Relaxed structures from a DFT study of Ga on N's site in free-standing monolayer h-BN

They can include metastable forms and reference structures, such as a clean host or a free molecule. Learned potentials proposed many of the starting structures, and made any amorphous part.

A slab (B81GaN80, charge +2), relaxed in r2SCAN+rVV10:
162
Lattice="22.4948 0 0 -11.2474 19.4811 0 0 0 16" pbc="T T F"
B -0.001 0.009 6.822
B 12.504 0.003 6.836
B 15 0.004 6.814
B 17.496 0.004 6.805
B 19.987 -0.001 6.806
N 12.499 1.446 6.846
N 15.004 1.446 6.821
N 17.513 1.446 6.811
N 20.035 1.442 6.814
B 1.217 2.154 6.843
B 13.753 2.169 6.833
B 16.25 2.169 6.816
B 18.749 2.173 6.812
B 21.234 2.174 6.818
N -1.231 3.579 6.815
N 1.218 3.566 6.83
N 13.749 3.609 6.835
N 16.251 3.608 6.819
N 18.754 3.603 6.813
B -0.008 4.34 6.816
B 2.484 4.322 6.835
B 12.502 4.334 6.844
B 14.997 4.333 6.825
B 17.492 4.333 6.815
B 19.988 4.326 6.812
N -2.496 5.758 6.81
N -0.004 5.759 6.808
N 2.486 5.752 6.816
N 4.99 5.765 6.829
N 7.494 5.769 6.842
N 9.996 5.772 6.845
N 12.497 5.773 6.835
N 14.997 5.772 6.824
N 17.498 5.768 6.816
B -1.257 6.494 6.807
B 1.245 6.494 6.806
B 3.74 6.491 6.814
B 6.246 6.497 6.824
B 8.75 6.498 6.834
B 11.25 6.498 6.833
B 13.747 6.496 6.826
B 16.244 6.495 6.819
B 18.742 6.491 6.813
N -3.749 7.929 6.814
N -1.252 7.928 6.806
N 1.246 7.927 6.799
N 3.743 7.926 6.801
N 6.245 7.931 6.807
N 8.746 7.935 6.816
N 11.246 7.937 6.82
N 13.746 7.937 6.821
N 16.246 7.935 6.82
B -2.504 8.656 6.811
B -0.004 8.656 6.801
B 2.496 8.657 6.796
B 4.995 8.657 6.798
B 7.497 8.659 6.805
B 9.998 8.66 6.813
B 12.497 8.659 6.818
B 14.995 8.658 6.82
B 17.493 8.656 6.819
N -5.001 10.098 6.824
N -2.502 10.096 6.815
N -0.002 10.095 6.802
N 2.497 10.095 6.792
N 4.997 10.097 6.79
N 7.497 10.1 6.794
N 9.996 10.102 6.803
N 12.496 10.102 6.813
N 14.995 10.101 6.822
B -3.752 10.818 6.823
B -1.252 10.818 6.81
B 1.248 10.82 6.796
B 3.748 10.821 6.788
B 6.248 10.823 6.788
B 8.747 10.823 6.795
B 11.246 10.822 6.806
B 13.745 10.821 6.818
B 16.244 10.819 6.826
N -6.252 12.266 6.835
N -3.752 12.263 6.833
N -1.252 12.262 6.816
N 1.249 12.263 6.798
N 3.749 12.264 6.787
N 6.25 12.267 6.784
N 8.749 12.268 6.79
N 11.246 12.269 6.804
N 13.744 12.268 6.821
B -5.002 12.979 6.842
B -2.501 12.98 6.83
B -0.001 12.983 6.809
B 2.499 12.986 6.792
B 4.999 12.987 6.784
B 7.499 12.989 6.786
B 9.997 12.986 6.796
B 12.495 12.985 6.813
B 14.993 12.983 6.833
N -7.504 14.436 6.845
N -2.503 14.429 6.842
N -0.002 14.43 6.816
N 2.5 14.431 6.796
N 5.002 14.433 6.786
N 7.504 14.438 6.785
N 10 14.438 6.796
N 12.495 14.437 6.817
B -1.249 15.145 6.832
B 1.251 15.15 6.807
B 11.245 15.149 6.806
B 13.74 15.15 6.834
B 3.751 15.152 6.792
B 6.25 15.153 6.786
B 8.751 15.156 6.79
N -8.758 16.61 6.844
N -1.253 16.595 6.842
N 1.249 16.597 6.814
N 3.753 16.599 6.798
N 6.256 16.601 6.791
N 8.76 16.613 6.794
N 11.248 16.61 6.809
B 0.004 17.315 6.83
B 2.503 17.318 6.809
B 5.001 17.319 6.797
B 7.5 17.317 6.794
B 10.004 17.323 6.802
B 12.486 17.319 6.827
N -10.015 18.798 6.835
N -0.001 18.763 6.844
N 2.502 18.763 6.819
N 5.006 18.765 6.804
N 7.51 18.768 6.801
N 10.018 18.804 6.808
B 2.493 -0.001 6.86
B 10.01 0.002 6.864
N 2.451 1.441 6.876
N 9.995 1.445 6.894
B 3.714 2.178 6.899
B 6.232 2.187 6.892
B 8.766 2.179 6.921
B 11.258 2.171 6.867
N 3.731 3.599 6.866
N 6.238 3.607 6.87
N 8.744 3.607 6.896
N 11.247 3.609 6.864
B 4.988 4.338 6.852
B 7.501 4.34 6.867
B 10.005 4.337 6.867
N -5.004 14.431 6.862
B -6.253 15.141 6.865
B -3.751 15.139 6.863
N -6.256 16.599 6.893
N -3.755 16.596 6.888
B -7.507 17.307 6.869
B -5.002 17.293 6.916
B -2.496 17.304 6.861
N -7.511 18.766 6.877
N -2.502 18.76 6.865
B -6.271 19.478 6.9
B -3.734 19.468 6.873
N 4.978 1.444 6.951
N 7.484 1.441 6.979
N -5.006 18.768 6.968
Ga 6.52 0.682 9.216

A slab (B81GaN80, charge +2), relaxed in rev-vdW-DF2:
162
Lattice="22.5838 0 0 -11.2919 19.5581 0 0 0 16" pbc="T T F"
B 17.565 0.005 6.739
B 20.067 -0.001 6.74
N 20.115 1.448 6.745
N 17.582 1.452 6.742
B 16.315 2.178 6.75
B 18.824 2.181 6.738
N -1.236 3.592 6.74
N 16.315 3.622 6.743
N 18.828 3.617 6.729
B 17.561 4.35 6.728
B 20.068 4.342 6.726
B -0.008 4.356 6.749
N -2.506 5.78 6.715
N -0.004 5.782 6.733
N 15.057 5.795 6.74
N 17.567 5.791 6.718
B -1.262 6.519 6.717
B 1.25 6.519 6.74
B 13.802 6.522 6.748
B 16.308 6.521 6.722
B 18.816 6.517 6.711
N -3.764 7.961 6.708
N -1.257 7.959 6.711
N 1.251 7.958 6.726
N 3.758 7.957 6.748
N 13.8 7.968 6.734
N 16.31 7.966 6.716
B -2.514 8.69 6.71
B -0.004 8.69 6.716
B 2.506 8.691 6.729
B 5.015 8.691 6.745
B 12.546 8.693 6.737
B 15.054 8.692 6.722
B 17.562 8.69 6.712
N -5.021 10.138 6.721
N -2.512 10.136 6.718
N -0.002 10.135 6.717
N 2.507 10.135 6.72
N 5.016 10.136 6.727
N 7.526 10.139 6.732
N 10.036 10.141 6.732
N 12.545 10.142 6.727
N 15.054 10.141 6.723
B -3.767 10.861 6.728
B -1.257 10.861 6.723
B 1.253 10.863 6.719
B 3.763 10.864 6.72
B 6.272 10.865 6.722
B 8.782 10.866 6.725
B 11.291 10.865 6.726
B 13.799 10.864 6.727
B 16.308 10.862 6.729
N -6.277 12.315 6.75
N -1.257 12.311 6.741
N 1.253 12.311 6.726
N 3.764 12.313 6.716
N 6.274 12.315 6.713
N 8.783 12.317 6.715
N 11.291 12.317 6.723
N 13.798 12.317 6.736
B -0.001 13.034 6.742
B 2.509 13.037 6.724
B 5.019 13.038 6.713
B 7.529 13.04 6.711
B 10.036 13.038 6.718
B 12.544 13.036 6.733
N 2.51 14.489 6.735
N 5.021 14.49 6.716
N 7.533 14.495 6.711
N 10.039 14.495 6.72
N 12.544 14.494 6.745
B 3.765 15.212 6.729
B 6.275 15.213 6.715
B 8.786 15.216 6.716
B 11.29 15.21 6.735
N 3.767 16.665 6.741
N 6.281 16.667 6.722
N 8.794 16.679 6.723
N 11.292 16.676 6.745
B 5.021 17.387 6.735
B 7.53 17.386 6.724
B 10.044 17.392 6.736
N 5.026 18.84 6.745
N 7.54 18.843 6.733
N 10.059 18.879 6.745
B -0.001 0.012 6.767
B 2.503 -0.001 6.834
B 12.553 0.004 6.811
B 15.059 0.004 6.764
N 12.549 1.452 6.82
N 15.063 1.452 6.767
B 1.221 2.162 6.802
B 13.807 2.178 6.789
B 21.322 2.181 6.752
N 1.223 3.58 6.783
N 11.292 3.624 6.84
N 13.803 3.624 6.782
B 2.494 4.338 6.798
B 5.008 4.355 6.842
B 10.045 4.354 6.848
B 12.551 4.352 6.799
B 15.057 4.35 6.753
N 2.496 5.775 6.769
N 5.01 5.788 6.806
N 7.523 5.792 6.825
N 10.036 5.795 6.813
N 12.546 5.796 6.777
B 3.755 6.517 6.773
B 6.27 6.523 6.797
B 8.784 6.524 6.803
B 11.294 6.523 6.781
N 6.269 7.963 6.765
N 8.78 7.966 6.77
N 11.291 7.968 6.756
B 7.527 8.693 6.755
B 10.037 8.694 6.751
N -3.767 12.312 6.752
B -5.022 13.031 6.768
B -2.511 13.032 6.761
B 15.052 13.035 6.754
N -7.534 14.493 6.781
N -5.024 14.487 6.807
N -2.513 14.486 6.794
N -0.002 14.487 6.764
B -6.278 15.201 6.816
B -3.766 15.2 6.823
B -1.254 15.205 6.793
B 1.255 15.21 6.757
B 13.795 15.21 6.773
N -8.793 16.676 6.796
N -1.258 16.661 6.822
N 1.254 16.663 6.777
B -7.537 17.377 6.839
B 0.003 17.383 6.809
B 2.512 17.387 6.765
B 12.535 17.389 6.775
N -0.001 18.837 6.833
N 2.512 18.838 6.78
N -10.055 18.873 6.79
B 10.049 0.002 6.867
N 2.459 1.447 6.854
N 10.034 1.452 6.896
B 3.729 2.186 6.888
B 6.257 2.194 6.902
B 8.8 2.187 6.924
B 11.302 2.18 6.852
N 3.745 3.613 6.851
N 6.262 3.622 6.876
N 8.779 3.622 6.893
B 7.53 4.356 6.864
N -6.281 16.664 6.863
N -3.77 16.661 6.871
B -5.023 17.363 6.901
B -2.506 17.373 6.855
N -7.542 18.84 6.863
N -2.512 18.835 6.878
B -3.751 19.547 6.889
B -6.295 19.556 6.901
N 7.514 1.448 6.988
N 4.997 1.45 6.954
N -5.027 18.84 6.969
Ga 6.536 0.688 9.292

A slab (B81GaN80, charge +1, net moment 1 μB), relaxed in rev-vdW-DF2:
162
Lattice="22.5838 0 0 -11.2919 19.5581 0 0 0 16" pbc="T T F"
B 12.54 -0.001 6.838
N 12.547 1.448 6.839
N 15.054 1.446 6.81
N 17.563 1.44 6.802
N 20.074 1.42 6.836
B 13.799 2.173 6.829
B 16.304 2.169 6.811
B 18.808 2.161 6.828
N 13.807 3.621 6.84
N 16.319 3.615 6.829
B 15.06 4.345 6.841
B 17.571 4.337 6.848
B 6.276 10.866 6.848
N 6.273 12.315 6.831
N 8.785 12.32 6.832
B 5.014 13.033 6.831
B 7.527 13.037 6.82
B 10.038 13.043 6.834
N 2.502 14.482 6.848
N 5.012 14.482 6.813
N 7.524 14.488 6.801
N 10.036 14.498 6.822
B 3.755 15.205 6.822
B 6.264 15.202 6.796
B 8.776 15.208 6.803
B 11.286 15.222 6.844
N 3.755 16.655 6.809
N 6.262 16.653 6.782
N 8.774 16.663 6.796
B 2.499 17.381 6.826
B 5.004 17.377 6.79
B 7.509 17.369 6.782
B 10.021 17.38 6.824
N 2.501 18.831 6.82
N 5.007 18.828 6.786
N 7.506 18.821 6.782
N 10.012 18.847 6.832
B 8.737 19.532 6.807
B 3.751 19.555 6.803
B 6.25 19.55 6.786
B 5.018 0.012 6.937
B 7.527 0.005 6.89
B 10.034 0.002 6.866
B 22.5 0.053 6.892
N 5.028 1.459 6.949
N 7.532 1.454 6.888
N 10.039 1.451 6.865
B 21.334 2.075 6.892
B 6.289 2.184 6.913
B 8.79 2.179 6.876
B 11.294 2.176 6.855
N 6.287 3.63 6.913
N 8.792 3.627 6.878
N 11.299 3.624 6.862
N 18.837 3.599 6.858
B 12.552 4.349 6.857
B 20.098 4.299 6.901
B 5.044 4.361 6.945
B 7.544 4.355 6.891
B 10.047 4.352 6.873
N -2.487 5.748 6.902
N 0.01 5.765 6.948
N 2.523 5.798 6.948
N 5.032 5.803 6.913
N 7.539 5.802 6.887
N 10.047 5.8 6.878
N 12.555 5.797 6.869
N 15.065 5.792 6.858
N 17.578 5.779 6.866
B -3.75 6.495 6.883
B -1.246 6.498 6.91
B 1.264 6.513 6.936
B 3.781 6.528 6.911
B 6.289 6.529 6.889
B 8.795 6.526 6.88
B 11.301 6.524 6.876
B 13.808 6.521 6.868
B 16.318 6.514 6.866
N -3.754 7.945 6.887
N -1.25 7.944 6.896
N 1.258 7.955 6.905
N 3.771 7.969 6.886
N 6.282 7.974 6.875
N 8.791 7.974 6.875
N 11.3 7.973 6.879
N 13.808 7.969 6.878
N 16.318 7.961 6.878
B -5.012 8.682 6.885
B -2.506 8.678 6.892
B 0.001 8.682 6.897
B 2.513 8.689 6.888
B 5.027 8.697 6.872
B 7.538 8.698 6.868
B 10.046 8.698 6.874
B 12.553 8.696 6.879
B 15.062 8.692 6.881
N -5.017 10.133 6.892
N -2.51 10.128 6.896
N -0.002 10.128 6.892
N 2.508 10.135 6.877
N 5.021 10.142 6.86
N 7.533 10.146 6.855
N 10.043 10.148 6.864
N 12.551 10.147 6.877
N 15.058 10.143 6.886
B -6.272 10.866 6.89
B -3.765 10.86 6.897
B -1.257 10.857 6.895
B 1.252 10.859 6.883
B 3.764 10.862 6.862
B 8.788 10.869 6.85
B 11.296 10.871 6.865
B 13.804 10.871 6.88
N -6.279 12.32 6.892
N -3.77 12.311 6.9
N -1.261 12.307 6.897
N 1.249 12.307 6.878
N 3.76 12.31 6.85
N 11.293 12.324 6.853
N 13.799 12.324 6.877
B -7.533 13.05 6.884
B -5.024 13.041 6.896
B -2.515 13.035 6.899
B -0.006 13.033 6.886
B 2.503 13.033 6.859
B 12.545 13.048 6.863
N -7.543 14.508 6.886
N -5.031 14.494 6.895
N -2.519 14.486 6.897
N -0.008 14.483 6.881
N 12.539 14.506 6.862
B -8.797 15.236 6.881
B -6.284 15.222 6.892
B -3.773 15.214 6.895
B -1.263 15.209 6.887
B 1.246 15.207 6.86
N -8.812 16.703 6.902
N -6.292 16.677 6.896
N -3.776 16.665 6.892
N -1.264 16.66 6.88
N 1.246 16.657 6.851
N 11.281 16.687 6.855
B -7.542 17.403 6.91
B -5.028 17.392 6.897
B -2.517 17.386 6.884
B -0.008 17.383 6.862
B 12.517 17.429 6.901
N -5.029 18.843 6.905
N -2.516 18.836 6.879
N -0.006 18.833 6.856
N -7.549 18.858 6.95
B 2.506 0.03 7.028
B 3.799 2.194 7.037
N -1.201 3.524 6.954
N 3.786 3.635 7.025
B 0.024 4.329 7.026
B 2.545 4.366 7.036
N -10.095 18.929 6.956
N 2.533 1.467 7.169
N 1.282 3.634 7.167
B 1.379 2.245 7.448
Ga 0.062 1.478 9.218

A slab (B81GaN80), relaxed in rev-vdW-DF2:
162
Lattice="22.5838 0 0 -11.2919 19.5581 0 0 0 16" pbc="T T F"
Ga -0.026 1.408 6.763
B 1.444 2.275 8.052
N 2.583 1.507 8.505
N 1.345 3.653 8.48
B 2.487 0.074 8.616
N -1.18 3.47 8.604
B 0.055 4.288 8.573
N -10.131 18.972 8.647
B 22.409 0.108 8.732
B 21.337 1.967 8.711
B -2.454 4.252 8.701
N -2.473 5.72 8.685
N 0.022 5.744 8.703
B -3.733 6.471 8.729
B -1.232 6.472 8.707
N -3.747 7.931 8.729
N -1.244 7.93 8.745
B -2.497 8.664 8.741
B 3.81 2.206 8.781
N 3.813 3.65 8.839
N 18.848 3.581 8.838
B 2.562 4.369 8.759
N 17.586 5.767 8.787
B 1.269 6.497 8.811
B 16.33 6.504 8.829
N 16.324 7.956 8.802
B -5.003 8.672 8.76
B 0.004 8.669 8.812
B 15.069 8.691 8.848
N -5.015 10.129 8.761
N -2.508 10.12 8.764
N -0.002 10.123 8.846
N 15.061 10.144 8.831
B -6.27 10.868 8.789
B -3.762 10.855 8.766
B -1.257 10.85 8.817
N -6.282 12.324 8.786
N -3.772 12.31 8.786
B -5.027 13.045 8.788
B -2.518 13.034 8.83
B -7.537 13.063 8.808
N -7.552 14.521 8.792
N -5.036 14.499 8.804
B -6.292 15.236 8.797
B -3.779 15.217 8.848
B -8.809 15.263 8.803
N -8.829 16.728 8.756
N -6.301 16.688 8.807
B -7.558 17.427 8.771
B -10.091 17.479 8.765
N -7.562 18.877 8.76
B 5.006 0.023 8.861
N 5.041 1.466 8.924
B 17.589 4.32 8.857
N 2.536 5.806 8.887
N 15.072 5.788 8.906
B 13.818 6.519 8.945
N 1.26 7.949 8.858
N 13.815 7.97 8.916
N 12.555 10.152 8.942
B 1.249 10.853 8.925
B 13.806 10.878 8.875
N -1.263 12.303 8.851
N 13.797 12.333 8.854
B -0.01 13.029 8.921
B 12.543 13.064 8.899
N -2.524 14.486 8.864
N 12.533 14.521 8.869
B -1.268 15.208 8.928
B 11.282 15.247 8.942
N -3.782 16.668 8.885
N 11.271 16.706 8.912
B -5.037 17.4 8.864
B -2.524 17.387 8.948
N -5.033 18.847 8.908
B 7.52 0.007 8.983
B 10.03 0 9.04
N 7.538 1.455 9.039
B 18.817 2.147 9.013
B 6.292 2.186 9.014
N 13.813 3.62 9.021
N 16.327 3.609 8.956
B 12.56 4.348 9.036
B 15.071 4.339 8.96
B 5.052 4.365 8.986
N 5.042 5.811 9.04
N 12.563 5.798 9.012
B 3.784 6.53 8.988
B 11.309 6.526 9.046
N 3.774 7.974 9.015
N 11.307 7.977 9.029
B 2.512 8.683 8.951
B 12.56 8.7 8.963
N 2.507 10.132 8.975
B 3.76 10.859 9.044
B 11.3 10.88 8.991
N 1.245 12.303 8.958
N 11.294 12.333 8.976
B 2.498 13.029 9.031
B 10.039 13.056 9.041
N -0.014 14.479 8.958
N 10.035 14.509 9.046
B 1.24 15.203 9.026
N -1.269 16.658 8.966
B -0.014 17.38 9.025
N -2.519 18.836 8.995
N 10.041 1.45 9.07
N 12.547 1.447 9.074
N 15.052 1.443 9.087
N 17.558 1.435 9.109
N 20.057 1.405 9.057
B 8.792 2.179 9.074
B 11.296 2.175 9.074
B 13.802 2.171 9.06
B 16.309 2.163 9.051
N 6.299 3.634 9.05
N 8.8 3.628 9.101
N 11.305 3.625 9.074
B 7.549 4.357 9.094
B 10.053 4.353 9.092
N 7.548 5.807 9.11
N 10.055 5.803 9.091
B 6.293 6.532 9.091
B 8.801 6.53 9.105
N 6.287 7.98 9.105
N 8.798 7.98 9.102
B 5.028 8.698 9.072
B 7.541 8.703 9.11
B 10.052 8.704 9.063
N 5.021 10.145 9.084
N 7.537 10.151 9.113
N 10.048 10.154 9.052
B 6.276 10.869 9.112
B 8.791 10.877 9.089
N 3.756 12.308 9.069
N 6.271 12.316 9.129
N 8.787 12.327 9.096
B 5.01 13.032 9.119
B 7.526 13.042 9.132
N 2.495 14.478 9.063
B 3.748 15.202 9.125
B 8.773 15.217 9.131
N 1.239 16.653 9.056
N 3.745 16.651 9.149
B 2.492 17.377 9.109
B 10.013 17.398 9.071
N -0.01 18.83 9.05
N 2.495 18.827 9.112
N 9.99 18.844 9.087
B 1.244 19.555 9.08
B 3.747 19.552 9.132
N 5.005 14.479 9.15
N 7.521 14.489 9.162
B 6.259 15.202 9.183
N 6.252 16.648 9.219
N 8.767 16.664 9.173
B 4.998 17.374 9.193
B 7.503 17.369 9.223
N 4.996 18.824 9.187
N 7.488 18.814 9.237
B 6.245 19.547 9.189
B 8.725 19.528 9.159

A slab (B81GaN80, charge -1, net moment 1 μB), relaxed in rev-vdW-DF2:
162
Lattice="22.5838 0 0 -11.2919 19.5581 0 0 0 16" pbc="T T F"
B 7.529 -0.001 6.818
B 15.055 -0.001 6.815
N 7.535 1.447 6.817
N 10.039 1.447 6.761
N 12.545 1.447 6.759
N 15.049 1.447 6.812
B 8.784 2.173 6.79
B 11.292 2.173 6.761
B 13.8 2.173 6.786
N 8.785 3.623 6.8
N 11.292 3.623 6.772
N 13.799 3.623 6.794
B 7.527 4.346 6.847
B 10.037 4.348 6.791
B 12.547 4.348 6.787
B 15.057 4.346 6.839
N 10.038 5.798 6.807
N 12.546 5.798 6.804
N 15.055 5.797 6.845
B 8.781 6.522 6.833
B 11.292 6.523 6.813
B 13.803 6.522 6.827
N 8.783 7.972 6.845
N 11.292 7.974 6.832
N 13.801 7.973 6.838
B 10.037 8.699 6.847
B 12.547 8.699 6.844
N -3.763 12.31 6.839
N -1.254 12.307 6.829
N 1.254 12.307 6.831
N 3.763 12.31 6.844
B -2.508 13.033 6.824
B 0 13.031 6.817
B 2.508 13.033 6.828
N -2.508 14.483 6.807
N 0 14.481 6.794
N 2.509 14.483 6.809
B -3.764 15.21 6.824
B -1.254 15.207 6.79
B 1.255 15.207 6.791
B 3.764 15.21 6.827
N -3.762 16.658 6.818
N -1.254 16.656 6.774
N 1.254 16.656 6.774
N 3.762 16.658 6.819
B -2.509 17.382 6.789
B 0 17.381 6.765
B 2.509 17.382 6.789
N -2.507 18.831 6.779
N 0 18.83 6.754
N 2.507 18.831 6.778
B -1.254 19.556 6.762
B 1.255 19.556 6.761
B 6.278 2.172 6.885
B 16.306 2.172 6.878
N 6.279 3.622 6.897
N 16.305 3.622 6.888
N 5.021 5.794 6.945
N 7.529 5.797 6.854
N 17.563 5.794 6.936
B 6.27 6.517 6.889
B 16.314 6.517 6.879
N -3.762 7.961 6.914
N 3.762 7.961 6.923
N 6.273 7.969 6.876
N 16.311 7.969 6.866
B -5.014 8.687 6.879
B -2.504 8.678 6.917
B 0 8.675 6.941
B 2.504 8.678 6.923
B 5.014 8.687 6.888
B 7.526 8.695 6.861
B 15.058 8.695 6.853
N -5.017 10.139 6.861
N -2.507 10.132 6.873
N 0 10.13 6.884
N 2.507 10.132 6.878
N 5.017 10.139 6.87
N 7.528 10.146 6.867
N 10.038 10.149 6.869
N 12.546 10.149 6.866
N 15.056 10.146 6.859
B -6.271 10.868 6.861
B -3.761 10.859 6.857
B -1.253 10.855 6.862
B 1.253 10.855 6.864
B 3.761 10.859 6.863
B 6.272 10.868 6.869
B 8.782 10.874 6.879
B 11.292 10.877 6.883
B 13.802 10.874 6.874
N -6.273 12.317 6.865
N 6.274 12.317 6.871
N 8.784 12.323 6.904
N 11.292 12.325 6.919
N 13.8 12.323 6.899
B -7.528 13.049 6.894
B -5.018 13.039 6.85
B 5.018 13.039 6.856
B 7.529 13.049 6.899
B 10.038 13.055 6.936
B 12.546 13.055 6.934
N -7.529 14.496 6.919
N -5.018 14.487 6.85
N 5.018 14.487 6.854
N 7.529 14.496 6.923
B -6.274 15.218 6.893
B 6.274 15.218 6.896
N -6.271 16.664 6.911
N 6.272 16.664 6.912
B -5.018 17.386 6.866
B 5.019 17.386 6.865
N -5.013 18.832 6.869
N 5.014 18.832 6.866
B 5.022 0.002 6.961
B 17.563 0.002 6.957
N 5.037 1.447 6.957
N 17.547 1.447 6.951
B 5.017 4.341 6.984
B 17.567 4.342 6.975
B -3.757 6.506 6.965
B 3.757 6.506 6.973
N -1.252 7.951 6.965
N 1.252 7.951 6.969
N 10.038 14.502 6.987
N 12.546 14.502 6.985
B -8.785 15.232 6.982
B 8.785 15.232 6.984
B 11.292 15.239 7.035
N -8.784 16.676 7.041
N 8.784 16.676 7.042
B -7.528 17.396 7.003
B 7.528 17.396 7.003
B 3.784 2.169 7.124
B 18.8 2.169 7.119
N 3.779 3.622 7.114
N 18.804 3.622 7.107
N -2.509 5.782 7.051
N 0 5.764 7.144
N 2.509 5.782 7.057
B -1.249 6.493 7.057
B 1.249 6.493 7.06
N 11.292 16.681 7.131
N -7.52 18.838 7.056
N 7.52 18.838 7.054
B 2.502 4.326 7.185
B 20.081 4.326 7.18
B -10.038 17.421 7.155
B 10.038 17.421 7.155
B 2.524 0.014 7.257
B 20.06 0.015 7.256
N -10.033 18.858 7.314
N 10.033 18.858 7.313
N 2.571 1.45 7.353
N 20.013 1.45 7.351
N -1.277 3.606 7.419
N 1.276 3.606 7.421
B 0 4.303 7.355
B 0 0.017 7.615
B 1.4 2.178 7.849
B 21.182 2.179 7.849
Ga -0.002 1.531 9.246

A slab (B81GaN80, charge -2), relaxed in rev-vdW-DF2:
162
Lattice="22.5838 0 0 -11.2919 19.5581 0 0 0 16" pbc="T T F"
N -3.763 12.315 6.741
N -1.254 12.314 6.73
N 1.254 12.314 6.73
N 3.763 12.315 6.741
B -2.509 13.039 6.731
B 0 13.038 6.723
B 2.509 13.039 6.732
N -2.51 14.488 6.73
N 0 14.488 6.714
N 2.51 14.488 6.73
B -1.255 15.212 6.723
B 1.255 15.212 6.723
N -1.255 16.661 6.73
N 1.255 16.661 6.73
B 0 17.385 6.731
N 0 18.833 6.741
B 7.518 -0.001 6.836
B 12.55 -0.002 6.759
B 15.066 -0.001 6.836
N 7.526 1.447 6.844
N 10.036 1.447 6.764
N 12.548 1.447 6.764
N 15.058 1.447 6.844
B 8.776 2.169 6.8
B 11.292 2.17 6.761
B 13.808 2.169 6.8
N 8.781 3.62 6.796
N 11.292 3.62 6.76
N 13.803 3.62 6.796
B 7.519 4.341 6.84
B 10.034 4.343 6.77
B 12.55 4.343 6.77
B 15.065 4.341 6.84
N 7.526 5.794 6.816
N 10.036 5.794 6.762
N 12.548 5.794 6.762
N 15.058 5.794 6.816
B 6.264 6.514 6.84
B 8.778 6.516 6.778
B 11.292 6.517 6.756
B 13.806 6.516 6.778
B 16.32 6.514 6.84
N -3.761 7.967 6.844
N 3.761 7.967 6.845
N 6.271 7.967 6.796
N 8.781 7.968 6.763
N 11.292 7.968 6.751
N 13.803 7.968 6.762
N 16.313 7.967 6.796
B -5.012 8.689 6.8
B -2.503 8.685 6.837
B 2.503 8.685 6.837
B 5.012 8.689 6.8
B 7.523 8.692 6.771
B 10.036 8.693 6.756
B 12.548 8.693 6.756
B 15.061 8.692 6.77
N -5.017 10.141 6.764
N -2.507 10.139 6.776
N 0 10.139 6.786
N 2.507 10.139 6.777
N 5.017 10.141 6.765
N 7.526 10.142 6.76
N 10.037 10.143 6.762
N 12.547 10.143 6.762
N 15.057 10.142 6.76
B -6.27 10.867 6.761
B -3.761 10.864 6.759
B -1.253 10.862 6.764
B 1.253 10.862 6.764
B 3.761 10.864 6.759
B 6.271 10.867 6.761
B 8.781 10.87 6.77
B 11.292 10.872 6.778
B 13.803 10.87 6.77
N -6.272 12.316 6.764
N 6.272 12.316 6.765
N 8.782 12.317 6.796
N 11.292 12.317 6.816
N 13.802 12.317 6.795
B -7.528 13.046 6.799
B -5.018 13.042 6.759
B 5.019 13.042 6.759
B 7.528 13.046 6.8
B 10.037 13.049 6.84
B 12.547 13.049 6.84
N -7.527 14.49 6.844
N -5.019 14.49 6.776
N 5.019 14.49 6.777
N 7.527 14.49 6.844
B -6.277 15.221 6.836
B -3.766 15.215 6.763
B 3.766 15.215 6.763
B 6.277 15.221 6.837
N -3.766 16.662 6.786
N 3.766 16.662 6.786
B -2.513 17.385 6.763
B 2.513 17.385 6.763
N -2.512 18.833 6.776
N 2.512 18.833 6.776
B -1.258 19.556 6.759
B 6.262 2.168 6.928
B 16.322 2.168 6.928
N 6.272 3.62 6.916
N 16.312 3.62 6.916
N 5.017 5.795 6.916
N 17.567 5.795 6.916
B -3.754 6.512 6.928
B 3.754 6.512 6.928
N -1.252 7.963 6.895
N 1.252 7.963 6.895
B 0 8.684 6.859
N 10.036 14.489 6.916
N 12.547 14.489 6.916
B -8.784 15.224 6.928
B 8.784 15.224 6.928
N -6.276 16.665 6.894
N 6.276 16.665 6.895
B -5.025 17.389 6.859
B 5.026 17.389 6.859
N -5.024 18.834 6.894
N 5.024 18.834 6.895
B 5.003 0.001 7.024
B 17.581 0.001 7.024
N 5.021 1.447 7.029
N 17.563 1.447 7.029
B 5.006 4.339 6.999
B 17.578 4.339 6.999
N -2.509 5.797 7.03
N 2.509 5.797 7.03
B -1.248 6.506 7.024
B 1.248 6.506 7.024
B 11.292 15.227 6.999
N -8.78 16.66 7.029
N 8.78 16.66 7.03
B -7.536 17.398 7.024
B 7.536 17.398 7.024
N 0 5.786 7.134
N -7.536 18.838 7.134
N 7.536 18.838 7.134
B 3.756 2.165 7.211
B 18.828 2.165 7.212
N 3.772 3.627 7.16
N 18.811 3.627 7.16
B -2.498 4.343 7.212
B 2.498 4.343 7.212
N 11.292 16.651 7.161
B -10.034 17.396 7.212
B 10.034 17.396 7.212
B 2.495 0.008 7.404
B 20.089 0.008 7.404
B 0 4.329 7.404
N 2.545 1.459 7.494
N 20.038 1.459 7.495
N -1.281 3.648 7.495
N 1.281 3.648 7.494
N -10.028 18.798 7.495
N 10.028 18.798 7.495
B 1.395 2.254 8.029
B 21.189 2.254 8.029
B 11.292 19.397 8.03
Ga 0 1.449 9.286
